Relaxed point defects in ScTaO4 (P2/c)

Each is one defect in a periodic cell, named by the atoms that it adds and removes. Nearby atoms may have rearranged, and its site needn't be the most stable one. Unless it was free, the lattice is the bulk crystal's, which may come from another functional.

One interstitial Ta atom (O64Sc16Ta17, charge +4, atomic moments summing to 0.8 μB), loosely relaxed in r2SCAN:
97
Lattice="9.6132 -5.6897 0.0154 -9.6132 -5.6897 -0.0154 0.2688 -5.6897 -10.2177" pbc="T T T"
O 1.581 -14.817 -9.956
O -3.22 -9.163 -9.889
O 6.451 -9.187 -9.886
O 1.568 -9.127 -9.911
O -3.438 -12.059 -9.773
O 1.399 -12.023 -9.693
O 6.197 -12.037 -9.703
O 1.415 -6.346 -9.731
Sc 0.238 -16.052 -8.974
Ta -2.187 -13.238 -8.986
Sc -4.579 -10.411 -8.959
Ta -2.193 -7.551 -8.956
Ta 2.648 -13.241 -8.945
Sc 0.217 -10.362 -8.928
Sc 5.033 -10.353 -8.944
Ta 2.643 -7.548 -8.916
O -0.959 -12.037 -8.171
O 3.871 -12.037 -8.183
O -0.943 -6.334 -8.209
O -5.72 -12.059 -8.145
O -1.114 -14.817 -7.99
O -5.939 -9.164 -8.027
O 3.617 -9.186 -8
O -1.126 -9.128 -7.946
O 1.562 -13.699 -7.365
O 6.351 -7.975 -7.369
O -3.252 -7.969 -7.319
O 1.535 -7.981 -7.303
O 1.278 -10.81 -7.179
O 6.12 -10.753 -7.191
O -3.457 -10.746 -7.18
O 1.335 -5.076 -7.216
Sc 0.14 -12.546 -6.511
Sc -4.699 -6.707 -6.478
Sc 0.149 -6.634 -6.528
Ta -7.002 -9.618 -6.414
Ta 2.529 -9.629 -6.438
Ta 7.382 -9.583 -6.414
Ta -2.247 -9.54 -6.424
Sc 5.028 -6.722 -6.409
O -5.796 -10.816 -5.568
O 3.767 -10.779 -5.607
O -0.988 -5.067 -5.596
O -0.972 -10.721 -5.504
O -5.997 -8.006 -5.473
O 3.652 -8.014 -5.454
O 8.385 -7.976 -5.423
O -1.239 -7.89 -5.396
O 6.261 -9.162 -4.793
O -3.351 -9.094 -4.8
O 1.502 -3.542 -4.803
O 1.228 -12.169 -4.673
O 1.465 -9.324 -4.729
O -3.645 -6.275 -4.709
O 1.267 -6.532 -4.628
O 6.081 -6.367 -4.611
Sc 4.845 -10.383 -3.856
Ta 0.093 -10.77 -3.842
Sc -4.659 -10.383 -3.828
Sc 0.094 -8.081 -3.842
Ta -7.053 -7.648 -3.848
Ta 7.24 -7.647 -3.837
Ta -2.62 -7.501 -3.838
Ta 2.806 -7.5 -3.846
Sc 0.092 -4.683 -3.843
O -1.081 -6.533 -3.057
O -5.895 -6.367 -3.074
O -1.042 -12.168 -3.01
O -1.278 -9.325 -2.954
O 3.831 -6.276 -2.974
O -6.075 -9.163 -2.891
O 3.537 -9.094 -2.884
O -1.316 -3.541 -2.881
O 1.425 -7.889 -2.287
O 1.158 -10.72 -2.18
O -3.465 -8.014 -2.23
O 6.184 -8.005 -2.211
O 1.414 -2.286 -2.245
O -3.632 -5.125 -2.13
O 1.171 -5.067 -2.089
O 6.032 -5.089 -2.062
Ta 2.434 -9.539 -1.26
Sc -4.842 -6.722 -1.275
Ta -2.426 -3.927 -1.285
Ta 2.415 -3.893 -1.255
Ta -2.343 -9.63 -1.245
Sc 4.885 -6.707 -1.205
Sc 0.036 -6.634 -1.154
Sc 0.047 -1.167 -1.172
O -1.092 -10.811 -0.504
O -5.97 -5.056 -0.519
O -1.15 -5.075 -0.468
O 3.678 -5.064 -0.479
O -1.349 -7.981 -0.381
O 3.438 -7.97 -0.365
O -1.375 -2.319 -0.318
O 3.448 -2.286 -0.3

O in place of one Sc atom (O65Sc15Ta16, charge +1), loosely relaxed in r2SCAN:
96
Lattice="9.6132 -5.6897 0.0154 -9.6132 -5.6897 -0.0154 0.2688 -5.6897 -10.2177" pbc="T T T"
O -3.183 -14.809 -9.896
O -3.246 -9.152 -9.927
O 1.629 -9.191 -9.879
O 1.449 -6.479 -9.782
O 1.353 -12.108 -9.731
O 6.118 -12.054 -9.726
O -3.432 -12.038 -9.73
O 1.496 -15.067 -9.476
Ta -2.122 -13.229 -8.953
Sc -4.555 -10.397 -8.959
Sc 5.077 -10.328 -8.966
Ta -2.184 -7.512 -8.958
Sc 0.2 -10.368 -8.939
Ta 2.685 -7.591 -8.917
Ta 2.67 -13.111 -8.833
O -8.722 -10.327 -8.8
O -5.786 -11.999 -8.129
O -0.93 -11.988 -8.147
O 3.888 -11.95 -8.108
O -1.008 -6.398 -8.112
O -1.136 -14.702 -7.971
O -1.177 -9.152 -8.006
O -5.912 -9.068 -7.993
O 3.679 -9.148 -7.952
O -8.282 -10.532 -7.542
O 1.593 -13.553 -7.269
O -3.292 -7.957 -7.346
O 1.551 -7.926 -7.316
O 6.328 -7.915 -7.345
O -3.514 -10.74 -7.18
O 1.327 -10.724 -7.186
O 6.154 -10.706 -7.21
Sc 0.056 -6.747 -6.467
Sc 0.121 -12.368 -6.378
Ta -2.263 -9.555 -6.403
Ta 2.562 -9.556 -6.354
Ta 7.437 -9.51 -6.444
Sc 4.985 -6.717 -6.374
Sc -4.533 -6.62 -6.407
Ta -6.847 -9.324 -6.291
O -0.922 -5.02 -5.663
O -5.814 -10.715 -5.603
O -1.002 -10.724 -5.592
O 3.83 -10.723 -5.576
O -1.225 -7.955 -5.456
O -5.941 -7.896 -5.412
O 3.574 -7.921 -5.422
O 8.41 -7.934 -5.412
O -8.127 -9.113 -4.825
O -3.344 -9.145 -4.791
O 6.301 -9.125 -4.807
O 1.474 -9.134 -4.749
O -3.512 -6.33 -4.652
O 1.267 -6.289 -4.746
O 1.262 -12.027 -4.624
O 6.048 -6.344 -4.613
Sc 5.002 -10.397 -3.867
Ta 2.44 -7.467 -3.889
Sc 0.077 -4.665 -3.874
Sc -4.682 -10.391 -3.799
Sc 0.064 -10.391 -3.824
Ta -2.307 -7.56 -3.824
Ta 7.295 -7.54 -3.816
Ta -7.159 -7.494 -3.748
O -1.054 -12.057 -3.059
O -1.035 -6.352 -3.09
O 3.721 -6.368 -3.029
O -5.878 -6.326 -3.028
O 3.572 -9.177 -2.927
O -6.118 -9.145 -2.906
O -1.294 -9.144 -2.9
O -1.303 -3.47 -2.897
O -3.426 -7.931 -2.267
O 6.189 -7.951 -2.22
O 1.421 -7.946 -2.227
O 1.4 -2.219 -2.184
O -3.622 -5.06 -2.081
O 1.182 -5.04 -2.112
O 1.164 -10.692 -2.041
O 5.943 -5.052 -2.035
Ta 2.539 -9.558 -1.439
Ta -2.344 -9.582 -1.252
Sc -4.749 -6.718 -1.27
Sc 0.01 -6.673 -1.314
Sc 4.818 -6.717 -1.265
Ta -2.384 -3.863 -1.278
Ta 2.433 -3.887 -1.275
Sc -0.04 -0.942 -1.201
O -1.216 -10.806 -0.549
O 3.638 -5.097 -0.464
O -5.963 -5.04 -0.487
O -1.127 -5.05 -0.495
O -1.348 -7.925 -0.378
O 3.256 -8.024 -0.285
O -1.369 -2.279 -0.332
O 3.506 -2.312 -0.311

O in place of one Sc atom (O65Sc15Ta16, charge -1), loosely relaxed in r2SCAN:
96
Lattice="9.6132 -5.6897 0.0154 -9.6132 -5.6897 -0.0154 0.2688 -5.6897 -10.2177" pbc="T T T"
O 1.39 -14.782 -10.132
O -3.222 -9.177 -9.907
O 1.638 -9.196 -9.895
O 6.469 -9.181 -9.853
O 1.523 -6.475 -9.85
O 0.226 -15.601 -9.655
O -3.448 -12.068 -9.721
O 6.147 -12.06 -9.732
O 1.375 -12.047 -9.708
Ta -2.147 -13.231 -8.877
Ta 2.626 -13.212 -8.883
Sc -4.581 -10.417 -8.945
Sc 0.243 -10.368 -8.925
Sc 5.049 -10.377 -8.943
Ta 2.657 -7.554 -8.924
Ta -2.187 -7.529 -8.934
O -5.722 -12.047 -8.134
O -0.944 -11.977 -8.135
O 3.864 -12.044 -8.135
O -6.016 -9.169 -8.076
O -1.044 -6.38 -8.116
O -1.174 -9.161 -8.01
O 3.659 -9.205 -7.975
O -1.197 -14.664 -7.865
O 1.526 -7.983 -7.351
O 1.54 -13.633 -7.319
O -3.313 -7.975 -7.332
O 6.267 -7.907 -7.301
O 1.316 -10.764 -7.159
O -3.492 -10.737 -7.181
O 6.113 -10.721 -7.175
O 1.426 -5.129 -7.086
Sc 0.162 -6.592 -6.53
Sc 0.131 -12.429 -6.391
Ta -7.07 -9.579 -6.421
Ta -2.249 -9.554 -6.403
Ta 2.558 -9.565 -6.379
Ta 7.375 -9.529 -6.382
Sc -4.625 -6.691 -6.382
Sc 4.952 -6.684 -6.35
O -5.759 -10.688 -5.57
O -1 -10.736 -5.591
O 3.818 -10.734 -5.569
O -1.01 -5.025 -5.563
O -1.199 -7.915 -5.48
O 3.564 -7.93 -5.458
O -5.999 -7.907 -5.441
O 8.39 -7.919 -5.359
O 1.483 -9.161 -4.761
O -8.126 -9.14 -4.788
O -3.302 -9.142 -4.771
O 6.273 -9.114 -4.742
O 1.237 -12.064 -4.632
O -3.529 -6.35 -4.636
O 1.222 -6.344 -4.63
O 6.065 -6.332 -4.584
Ta -7.094 -7.534 -3.86
Ta -2.229 -7.521 -3.899
Ta 2.472 -7.496 -3.871
Sc -4.691 -10.378 -3.828
Sc 0.087 -10.407 -3.848
Sc 4.95 -10.394 -3.836
Ta 7.301 -7.517 -3.776
Sc 0.097 -4.675 -3.836
O -1.081 -12.01 -2.964
O -5.856 -6.351 -3.034
O 3.75 -6.357 -3.03
O -1.046 -6.347 -3.02
O -6.064 -9.144 -2.896
O -1.26 -9.115 -2.913
O 3.565 -9.145 -2.91
O -1.279 -3.444 -2.866
O 1.421 -7.958 -2.277
O -3.39 -7.95 -2.242
O 6.196 -7.947 -2.189
O 1.43 -2.274 -2.223
O 1.245 -10.792 -2.146
O -3.602 -5.062 -2.077
O 1.204 -5.063 -2.077
O 6.047 -5.045 -2.003
Ta 2.475 -9.602 -1.394
Ta -2.418 -9.41 -1.314
Sc -4.782 -6.705 -1.258
Sc 0.064 -6.721 -1.261
Sc 4.798 -6.738 -1.253
Ta -2.371 -3.871 -1.264
Ta 2.448 -3.876 -1.274
Sc 0.098 -1.043 -1.23
O -0.816 -10.479 -0.528
O -5.935 -5.054 -0.505
O 3.683 -5.089 -0.483
O -1.097 -5.022 -0.48
O -1.418 -7.838 -0.358
O 3.337 -7.997 -0.32
O 3.53 -2.326 -0.304
O -1.371 -2.217 -0.335

O in place of one Sc atom (O65Sc15Ta16, charge -3), loosely relaxed in r2SCAN:
96
Lattice="9.6132 -5.6897 0.0154 -9.6132 -5.6897 -0.0154 0.2688 -5.6897 -10.2177" pbc="T T T"
O 1.682 -14.731 -9.953
O -3.165 -9.192 -9.9
O 1.658 -9.172 -9.853
O 6.446 -9.174 -9.847
O 1.501 -6.425 -9.795
O -3.431 -12.062 -9.704
O 6.051 -12.132 -9.683
O 1.399 -12.013 -9.714
Ta 2.622 -13.264 -8.966
Ta -2.136 -7.494 -8.988
Ta -2.128 -13.25 -8.896
Sc -4.545 -10.389 -8.938
Sc 0.238 -10.352 -8.947
Sc 5.02 -10.424 -8.927
Ta 2.663 -7.514 -8.917
O -5.7 -12.026 -8.125
O -0.921 -11.992 -8.148
O 3.869 -12.044 -8.12
O -1.026 -6.395 -8.059
O 3.68 -9.173 -7.971
O -5.935 -9.14 -8.016
O -1.141 -9.142 -8.001
O -1.179 -14.711 -7.918
O -3.256 -7.949 -7.351
O 1.583 -13.594 -7.3
O 1.556 -7.95 -7.326
O 6.302 -7.897 -7.287
O -3.462 -10.719 -7.167
O 1.319 -10.722 -7.175
O 6.123 -10.716 -7.164
O 1.427 -5.106 -7.045
Sc 0.18 -6.599 -6.478
Sc 0.166 -12.4 -6.404
Ta 2.581 -9.553 -6.386
Ta -7.059 -9.54 -6.419
Ta -2.219 -9.51 -6.404
Ta 7.399 -9.526 -6.403
Sc -4.63 -6.708 -6.411
Sc 4.979 -6.66 -6.343
O -5.754 -10.677 -5.586
O -0.976 -10.713 -5.604
O 3.829 -10.722 -5.565
O -0.991 -5.012 -5.558
O -5.987 -7.898 -5.398
O -1.189 -7.919 -5.431
O 3.594 -7.924 -5.448
O 8.412 -7.912 -5.4
O 1.5 -9.152 -4.772
O -8.121 -9.12 -4.764
O -3.311 -9.121 -4.786
O 6.293 -9.115 -4.745
O 1.263 -12.032 -4.647
O 1.239 -6.367 -4.596
O -3.53 -6.348 -4.626
O 6.081 -6.328 -4.58
Sc 0.115 -10.379 -3.846
Sc 4.928 -10.365 -3.813
Sc -4.703 -10.323 -3.834
Ta -7.107 -7.507 -3.824
Ta -2.278 -7.53 -3.838
Ta 2.512 -7.527 -3.835
Ta 7.331 -7.52 -3.8
Sc 0.122 -4.694 -3.837
O 3.744 -6.319 -3.056
O -1.014 -12.032 -3.046
O -1.038 -6.359 -3.017
O -5.847 -6.335 -3.021
O -1.276 -9.163 -2.884
O -6.093 -9.113 -2.885
O 3.566 -9.11 -2.883
O -1.265 -3.466 -2.893
O -3.379 -7.959 -2.219
O 1.423 -7.933 -2.239
O 6.272 -7.914 -2.168
O 1.412 -2.21 -2.187
O 1.245 -10.723 -2.127
O -3.589 -5.05 -2.079
O 1.198 -5.027 -2.058
O 5.936 -4.976 -2.079
Sc -4.744 -6.697 -1.254
Sc 0.061 -6.716 -1.254
Sc 4.846 -6.663 -1.3
Ta -2.33 -3.873 -1.264
Ta 2.433 -3.829 -1.259
Ta -2.347 -9.537 -1.238
Ta 2.445 -9.533 -1.243
Sc 0.055 -0.886 -1.181
O 7.856 -5.657 -0.488
O -1.093 -5.074 -0.49
O -5.897 -5.031 -0.484
O 3.674 -5.031 -0.485
O -1.413 -7.827 -0.367
O -0.728 -10.269 -0.321
O 3.517 -7.898 -0.35
O -1.247 -2.379 -0.288
O 3.512 -2.267 -0.304

O in place of one Sc atom (O65Sc15Ta16, charge -5), loosely relaxed in r2SCAN:
96
Lattice="9.6132 -5.6897 0.0154 -9.6132 -5.6897 -0.0154 0.2688 -5.6897 -10.2177" pbc="T T T"
O -7.631 -11.673 -10.225
O -3.216 -14.796 -9.903
O 1.623 -14.699 -9.925
O -3.126 -9.09 -9.872
O 1.582 -9.049 -9.887
O -3.406 -12.016 -9.701
O 1.403 -11.97 -9.697
O 6.284 -12.011 -9.712
Ta 2.619 -13.257 -8.982
Ta 2.369 -7.347 -8.956
Ta -2.146 -13.257 -8.905
Sc -4.509 -10.328 -8.947
Sc 0.235 -10.337 -8.942
Sc 4.981 -10.324 -8.945
Ta -1.887 -7.336 -8.901
O 0.184 -6.988 -8.888
O -5.799 -12.029 -8.169
O -0.927 -11.975 -8.185
O 3.879 -12.022 -8.188
O -1.149 -14.704 -7.975
O -5.925 -9.113 -8.006
O -1.137 -9.081 -8.003
O 3.582 -9.105 -8.014
O -1.579 -5.935 -7.612
O -3.246 -7.929 -7.376
O 1.59 -13.573 -7.297
O 6.315 -7.925 -7.33
O -3.491 -10.724 -7.167
O 1.298 -10.687 -7.18
O 5.865 -10.58 -7.142
O 1.643 -7.862 -7.143
O 1.415 -5.051 -7.086
Sc 0.126 -6.531 -6.614
Ta 7.459 -9.723 -6.516
Sc -4.652 -6.668 -6.453
Sc 0.136 -12.395 -6.435
Ta -7.041 -9.527 -6.411
Ta -2.284 -9.47 -6.406
Ta 2.576 -9.514 -6.392
Sc 4.924 -6.729 -6.426
O -1.017 -10.707 -5.666
O -5.765 -10.705 -5.599
O 3.772 -10.738 -5.541
O 8.408 -7.963 -5.495
O 3.66 -7.986 -5.353
O -5.991 -7.888 -5.421
O -1.209 -7.907 -5.447
O -0.911 -4.987 -5.449
O 1.476 -9.168 -4.751
O 6.362 -9.222 -4.825
O -8.091 -9.133 -4.759
O -3.34 -9.135 -4.782
O 1.237 -12.052 -4.677
O -3.532 -6.331 -4.681
O 1.27 -6.39 -4.571
O 6.061 -6.388 -4.644
Sc 0.04 -10.401 -3.882
Ta 7.337 -7.6 -3.888
Sc -4.703 -10.443 -3.839
Sc 4.917 -10.314 -3.826
Ta 2.489 -7.585 -3.776
Ta -7.117 -7.488 -3.839
Ta -2.282 -7.488 -3.849
Sc 0.172 -4.706 -3.782
O -1.056 -12.092 -3.095
O -1.027 -6.362 -2.99
O 3.766 -6.385 -3.008
O -5.864 -6.336 -3.006
O -6.068 -9.135 -2.897
O -1.31 -9.134 -2.928
O -1.267 -3.478 -2.906
O 3.47 -9.21 -2.829
O 6.16 -7.988 -2.306
O -3.412 -7.887 -2.267
O 1.133 -10.687 -2.209
O 1.419 -7.954 -2.164
O 1.417 -2.214 -2.227
O -3.576 -5.043 -2.111
O 5.975 -5.013 -2.068
O 1.221 -5.011 -1.991
Ta -2.362 -9.521 -1.274
Ta -2.375 -3.816 -1.269
Ta 2.487 -3.77 -1.257
Ta 2.363 -9.688 -1.162
Sc -4.756 -6.677 -1.23
Sc 0.071 -6.7 -1.23
Sc 4.912 -6.727 -1.222
Sc 0.061 -0.856 -1.069
O -1.195 -10.733 -0.596
O -1.099 -4.995 -0.482
O 3.689 -5.031 -0.503
O -5.707 -4.915 -0.52
O -1.447 -2.169 -0.514
O -1.383 -7.879 -0.374
O 3.51 -7.92 -0.326
O 3.453 -2.242 -0.279

O in place of one Sc atom (O65Sc15Ta16, charge -2, atomic moments summing to 0.9 μB), loosely relaxed in r2SCAN:
96
Lattice="9.6132 -5.6897 0.0154 -9.6132 -5.6897 -0.0154 0.2688 -5.6897 -10.2177" pbc="T T T"
O -0.671 -15.834 -10.136
O 1.657 -14.711 -9.943
O -3.191 -9.184 -9.9
O 1.63 -9.153 -9.914
O 6.398 -9.122 -9.845
O 1.465 -6.43 -9.81
O -3.455 -12.033 -9.7
O 1.402 -12.003 -9.71
O 6.204 -12.04 -9.737
Ta 2.629 -13.255 -8.961
Ta -2.147 -13.188 -8.876
Sc -4.566 -10.385 -8.931
Sc 0.262 -10.352 -8.933
Sc 5.032 -10.412 -8.912
Ta -2.172 -7.541 -8.933
Ta 2.645 -7.514 -8.932
O 3.912 -12.057 -8.147
O -5.718 -12.038 -8.13
O -0.916 -11.976 -8.115
O -1.017 -6.399 -8.107
O -1.146 -9.166 -7.983
O 3.66 -9.179 -7.981
O -5.95 -9.146 -8.028
O -1.196 -14.697 -7.949
O 1.596 -13.593 -7.293
O -3.276 -7.971 -7.325
O 1.54 -7.965 -7.343
O 6.304 -7.894 -7.28
O -3.466 -10.733 -7.161
O 1.327 -10.733 -7.165
O 6.135 -10.718 -7.167
O 1.42 -5.111 -7.109
Sc 0.182 -6.595 -6.501
Sc 0.192 -12.395 -6.377
Ta -7.062 -9.567 -6.441
Ta -2.217 -9.556 -6.38
Ta 2.575 -9.55 -6.373
Ta 7.41 -9.526 -6.41
Sc -4.627 -6.687 -6.413
Sc 4.956 -6.675 -6.347
O -5.763 -10.698 -5.593
O -0.969 -10.726 -5.562
O 3.83 -10.726 -5.572
O -0.974 -5.014 -5.578
O -1.19 -7.912 -5.452
O -5.952 -7.918 -5.424
O 3.583 -7.937 -5.437
O 8.422 -7.927 -5.412
O 1.486 -9.17 -4.756
O -8.109 -9.138 -4.794
O -3.277 -9.145 -4.753
O 6.304 -9.132 -4.748
O 1.285 -12.042 -4.62
O 1.241 -6.375 -4.61
O -3.525 -6.345 -4.627
O 6.082 -6.341 -4.586
Sc -4.698 -10.367 -3.854
Ta -7.052 -7.533 -3.878
Ta -2.254 -7.513 -3.876
Sc 0.113 -10.41 -3.786
Sc 4.917 -10.357 -3.813
Ta 2.5 -7.538 -3.822
Ta 7.325 -7.544 -3.815
Sc 0.131 -4.693 -3.841
O -1.005 -12.09 -3.037
O -5.849 -6.342 -3.026
O -1.041 -6.345 -3.023
O 3.755 -6.348 -3.041
O -6.056 -9.143 -2.898
O 3.528 -9.142 -2.877
O -1.255 -3.467 -2.874
O -1.249 -9.127 -2.828
O 1.457 -2.299 -2.262
O -3.414 -7.929 -2.244
O 1.406 -7.943 -2.227
O 6.252 -7.932 -2.191
O 1.22 -5.053 -2.073
O -3.601 -5.049 -2.077
O 1.158 -10.75 -2.025
O 5.945 -4.956 -2.049
Ta -2.46 -9.389 -1.274
Sc 0.056 -6.689 -1.253
Sc 4.861 -6.69 -1.28
Ta -2.355 -3.869 -1.265
Ta 2.473 -3.872 -1.276
Ta 2.408 -9.545 -1.233
Sc -4.782 -6.661 -1.242
Sc 0.151 -1.161 -1.249
O 8.225 -5.409 -0.729
O 3.698 -5.058 -0.471
O -5.927 -5.033 -0.472
O -1.084 -5.02 -0.476
O -1.463 -7.736 -0.37
O 3.518 -7.911 -0.339
O -1.319 -2.302 -0.302
O 3.493 -2.274 -0.324

O in place of one Sc atom (O65Sc15Ta16, charge -4, atomic moments summing to 0.9 μB), loosely relaxed in r2SCAN:
96
Lattice="9.6132 -5.6897 0.0154 -9.6132 -5.6897 -0.0154 0.2688 -5.6897 -10.2177" pbc="T T T"
O 1.659 -14.717 -9.973
O -7.824 -11.996 -9.976
O -3.185 -14.816 -9.885
O -3.155 -9.1 -9.879
O 1.613 -9.096 -9.885
O 6.224 -12.004 -9.758
O -3.389 -12.017 -9.724
O 1.399 -11.992 -9.711
Ta 2.612 -13.273 -8.984
Sc 5.004 -10.375 -8.977
Ta -2.132 -13.256 -8.91
Sc -4.512 -10.35 -8.935
Sc 0.244 -10.344 -8.944
Ta 2.692 -7.489 -8.916
Ta -2.096 -7.423 -8.904
O -0.295 -6.697 -8.715
O 3.888 -12.055 -8.192
O -0.912 -11.987 -8.172
O -5.648 -12.031 -8.132
O -1.153 -14.719 -7.969
O 3.638 -9.177 -7.993
O -5.947 -9.146 -8.032
O -1.147 -9.11 -8.001
O -1.762 -5.962 -7.538
O -3.324 -7.989 -7.364
O 1.594 -13.577 -7.303
O 1.599 -7.897 -7.307
O 6.335 -7.91 -7.318
O -3.448 -10.735 -7.168
O 1.301 -10.7 -7.179
O 5.84 -10.558 -7.121
O 1.408 -5.066 -7.059
Sc 0.08 -6.531 -6.619
Ta 7.427 -9.667 -6.502
Sc 0.151 -12.4 -6.418
Ta -7.047 -9.536 -6.416
Ta -2.238 -9.503 -6.39
Ta 2.557 -9.526 -6.379
Sc -4.671 -6.67 -6.44
Sc 5.013 -6.695 -6.351
O -5.744 -10.689 -5.603
O -0.986 -10.712 -5.614
O 3.752 -10.734 -5.539
O -1.201 -7.898 -5.475
O 8.41 -7.947 -5.474
O -0.935 -4.964 -5.469
O -5.985 -7.892 -5.415
O 3.617 -7.941 -5.435
O 6.338 -9.165 -4.806
O -8.097 -9.117 -4.763
O -3.315 -9.119 -4.785
O 1.475 -9.149 -4.761
O 1.254 -12.039 -4.658
O -3.523 -6.316 -4.687
O 1.246 -6.367 -4.63
O 6.098 -6.341 -4.599
Ta 7.359 -7.572 -3.86
Ta -2.267 -7.484 -3.867
Sc -4.697 -10.36 -3.846
Sc 0.08 -10.408 -3.823
Sc 4.937 -10.328 -3.844
Ta -7.105 -7.491 -3.83
Ta 2.491 -7.52 -3.848
Sc 0.162 -4.693 -3.815
O -1.007 -12.093 -3.068
O 3.759 -6.334 -3.062
O -5.844 -6.325 -3.025
O -1.028 -6.344 -3.007
O -6.078 -9.123 -2.901
O -1.282 -9.113 -2.939
O 3.54 -9.126 -2.89
O -1.26 -3.473 -2.895
O 6.209 -7.952 -2.267
O -3.4 -7.877 -2.287
O 1.433 -7.907 -2.229
O 1.436 -2.206 -2.201
O 1.217 -10.696 -2.128
O -3.6 -5.018 -2.095
O 5.967 -4.983 -2.079
O 1.217 -5.027 -2.032
Ta -2.353 -9.508 -1.283
Sc -4.733 -6.666 -1.263
Sc 4.881 -6.688 -1.3
Ta -2.351 -3.822 -1.272
Ta 2.453 -3.802 -1.268
Ta 2.441 -9.545 -1.25
Sc 0.065 -6.701 -1.25
Sc 0.054 -0.883 -1.082
O -1.177 -10.729 -0.664
O 3.669 -5.05 -0.518
O -5.84 -4.977 -0.494
O -1.097 -5.013 -0.487
O -1.374 -7.876 -0.377
O 3.528 -7.894 -0.354
O -1.4 -2.227 -0.431
O 3.575 -2.312 -0.29

O in place of one Sc atom (O65Sc15Ta16, charge -6, atomic moments summing to 0.8 μB), loosely relaxed in r2SCAN:
96
Lattice="9.6132 -5.6897 0.0154 -9.6132 -5.6897 -0.0154 0.2688 -5.6897 -10.2177" pbc="T T T"
O -3.208 -14.791 -9.898
O 1.617 -14.702 -9.916
O -3.121 -9.092 -9.865
O 1.592 -9.053 -9.894
O -3.407 -12.01 -9.704
O 1.403 -11.979 -9.699
O 6.248 -11.976 -9.698
Ta 2.623 -13.257 -8.975
Ta 2.336 -7.341 -8.962
Ta -2.139 -13.247 -8.911
Sc 5.006 -10.351 -8.942
Sc -4.509 -10.331 -8.944
Sc 0.236 -10.328 -8.949
Ta -1.847 -7.342 -8.87
O 0.227 -6.987 -8.93
O -5.806 -12.019 -8.179
O -0.922 -11.964 -8.193
O 3.866 -12.02 -8.174
O -1.113 -14.645 -7.973
O -5.928 -9.118 -8.005
O -1.126 -9.134 -7.989
O 3.578 -9.097 -8.019
O -1.553 -5.797 -7.644
O 1.593 -13.575 -7.289
O -3.243 -7.919 -7.343
O 6.317 -7.929 -7.343
O -3.5 -10.725 -7.165
O 1.297 -10.686 -7.181
O 5.838 -10.569 -7.112
O 1.63 -7.859 -7.143
O 1.4 -5.048 -7.094
Sc 0.063 -6.529 -6.629
Ta 7.48 -9.739 -6.543
Sc 0.129 -12.392 -6.444
Ta -7.05 -9.537 -6.411
Ta -2.285 -9.465 -6.415
Ta 2.574 -9.507 -6.4
Sc -4.652 -6.66 -6.448
Sc 4.915 -6.736 -6.442
O -1.025 -10.719 -5.662
O -5.769 -10.715 -5.601
O -1.199 -13.652 -5.514
O 3.755 -10.735 -5.528
O 3.659 -7.987 -5.352
O -5.991 -7.891 -5.421
O -1.217 -7.911 -5.437
O -0.915 -4.981 -5.428
O -3.335 -9.152 -4.764
O 1.469 -9.168 -4.75
O 6.366 -9.232 -4.828
O -8.091 -9.142 -4.756
O 1.231 -12.06 -4.681
O 6.052 -6.404 -4.652
O -3.544 -6.341 -4.666
O 1.269 -6.398 -4.562
Sc 0.03 -10.405 -3.895
Ta 7.333 -7.616 -3.897
Sc -4.701 -10.463 -3.843
Sc 4.92 -10.307 -3.823
Ta 2.487 -7.594 -3.765
Ta -7.115 -7.49 -3.847
Ta -2.292 -7.5 -3.841
Sc 0.174 -4.714 -3.774
O -1.065 -12.096 -3.099
O -1.027 -6.375 -2.989
O 3.768 -6.398 -2.998
O -5.866 -6.341 -3.005
O -6.066 -9.143 -2.906
O -1.31 -9.143 -2.919
O -1.267 -3.483 -2.917
O 3.457 -9.224 -2.827
O 6.153 -7.994 -2.311
O -3.415 -7.891 -2.257
O 1.124 -10.687 -2.224
O 1.412 -7.96 -2.152
O 1.418 -2.215 -2.236
O -3.569 -5.04 -2.114
O 5.979 -5.017 -2.071
O 1.226 -5.01 -1.987
Ta -2.362 -9.532 -1.269
Ta -2.365 -3.801 -1.257
Ta 2.5 -3.766 -1.258
Sc -4.748 -6.664 -1.232
Sc 0.071 -6.696 -1.23
Sc 4.937 -6.729 -1.184
Ta 2.353 -9.716 -1.15
Sc 0.064 -0.86 -1.087
O -1.187 -10.73 -0.576
O -1.092 -5 -0.488
O 3.692 -5.026 -0.5
O -5.686 -4.901 -0.526
O -1.425 -2.178 -0.539
O -1.383 -7.879 -0.384
O 3.502 -7.927 -0.315
O 3.445 -2.227 -0.296
O -7.886 -5.948 -0.039
